Relaxed crystal structures

Lu2Ni3B6 (Cmmm), relaxed in r2SCAN:
{"group": "Cmmm", "cell": {"a": 7.598, "b": 8.557, "c": 3.401}, "sites": [["Lu", "4i", 0, 0.2761, 0], ["Ni", "4g", 0.2263, 0, 0], ["Ni", "2d", 0, 0, 0.5], ["B", "4h", 0.3875, 0, 0.5], ["B", "8q", 0.2331, 0.1503, 0.5]]}

LuScNi3B6 (Amm2), relaxed in r2SCAN:
{"group": "Amm2", "cell": {"a": 3.365, "b": 7.536, "c": 8.516}, "sites": [["Lu", "2a", 0, 0, 0.276], ["Sc", "2a", 0, 0, 0.7219], ["Ni", "4d", 0, 0.2265, 1.0009], ["Ni", "2b", 0.5, 0, 0.9979], ["B", "4e", 0.5, 0.3879, 0.0005], ["B", "4e", 0.5, 0.2358, 0.152], ["B", "4e", 0.5, 0.2292, 0.8496]]}

LuMgNi2B8 (Amm2), relaxed in r2SCAN:
{"group": "Amm2", "cell": {"a": 3.281, "b": 7.168, "c": 9.128}, "sites": [["Lu", "2a", 0, 0, 0.3], ["Mg", "2a", 0, 0, 0.6956], ["Ni", "4d", 0, 0.1781, 0], ["B", "4e", 0.5, 0.3749, 0.0028], ["B", "2b", 0.5, 0, 0.0888], ["B", "2b", 0.5, 0, 0.9012], ["B", "4e", 0.5, 0.2261, 0.1555], ["B", "4e", 0.5, 0.2226, 0.8433]]}

LuMgCo2B8 (Amm2), relaxed in r2SCAN:
{"group": "Amm2", "cell": {"a": 3.233, "b": 7.14, "c": 9.109}, "sites": [["Lu", "2a", 0, 0, 0.3], ["Mg", "2a", 0, 0, 0.6975], ["Co", "4d", 0, 0.1804, 0.0007], ["B", "4e", 0.5, 0.3748, 0.0017], ["B", "2b", 0.5, 0, 0.0885], ["B", "2b", 0.5, 0, 0.9046], ["B", "4e", 0.5, 0.2239, 0.1566], ["B", "4e", 0.5, 0.2219, 0.8432]]}

LiLuCo2B8 (Amm2), relaxed in r2SCAN:
{"group": "Amm2", "cell": {"a": 3.182, "b": 7.128, "c": 9.121}, "sites": [["Lu", "2a", 0, 0, 0.3], ["Li", "2a", 0, 0, 0.6969], ["Co", "4d", 0, 0.1794, 0.0001], ["B", "4e", 0.5, 0.3744, 0.0012], ["B", "2b", 0.5, 0, 0.0873], ["B", "2b", 0.5, 0, 0.9026], ["B", "4e", 0.5, 0.2248, 0.1565], ["B", "4e", 0.5, 0.2214, 0.8422]]}

LiLuNi2B8 (Amm2), relaxed in r2SCAN:
{"group": "Amm2", "cell": {"a": 3.236, "b": 7.161, "c": 9.113}, "sites": [["Lu", "2a", 0, 0, 0.3], ["Li", "2a", 0, 0, 0.6937], ["Ni", "4d", 0, 0.1782, -0.0004], ["B", "4e", 0.5, 0.3751, 0.0031], ["B", "2b", 0.5, 0, 0.0875], ["B", "2b", 0.5, 0, 0.8988], ["B", "4e", 0.5, 0.227, 0.1557], ["B", "4e", 0.5, 0.2227, 0.843]]}

LuScNi2B8 (Amm2), relaxed in r2SCAN:
{"group": "Amm2", "cell": {"a": 3.283, "b": 7.16, "c": 9.144}, "sites": [["Lu", "2a", 0, 0, 0.3], ["Sc", "2a", 0, 0, 0.6978], ["Ni", "4d", 0, 0.177, -0.0013], ["B", "4e", 0.5, 0.3762, 0.0009], ["B", "2b", 0.5, 0, 0.0903], ["B", "2b", 0.5, 0, 0.9032], ["B", "4e", 0.5, 0.2259, 0.1556], ["B", "4e", 0.5, 0.2232, 0.8419]]}

LuScNi2B8 (Amm2), relaxed in PBEsol:
{"group": "Amm2", "cell": {"a": 3.247, "b": 7.14, "c": 9.111}, "sites": [["Lu", "2a", 0, 0, 0.3], ["Sc", "2a", 0, 0, 0.6978], ["Ni", "4d", 0, 0.1767, -0.0013], ["B", "4e", 0.5, 0.3766, 0.0009], ["B", "2b", 0.5, 0, 0.0906], ["B", "2b", 0.5, 0, 0.903], ["B", "4e", 0.5, 0.2266, 0.1558], ["B", "4e", 0.5, 0.2241, 0.842]]}

Lu2NiBeB8 (Amm2), relaxed in r2SCAN:
{"group": "Amm2", "cell": {"a": 3.331, "b": 9.178, "c": 7.144}, "sites": [["Lu", "4d", 0, 0.3019, 0], ["Ni", "2a", 0, 0, 0.1662], ["Be", "2a", 0, 0, 0.8201], ["B", "2b", 0.5, 0, 0.3738], ["B", "2b", 0.5, 0, 0.6229], ["B", "4e", 0.5, 0.092, -0.0007], ["B", "4e", 0.5, 0.1579, 0.222], ["B", "4e", 0.5, 0.157, 0.7761]]}
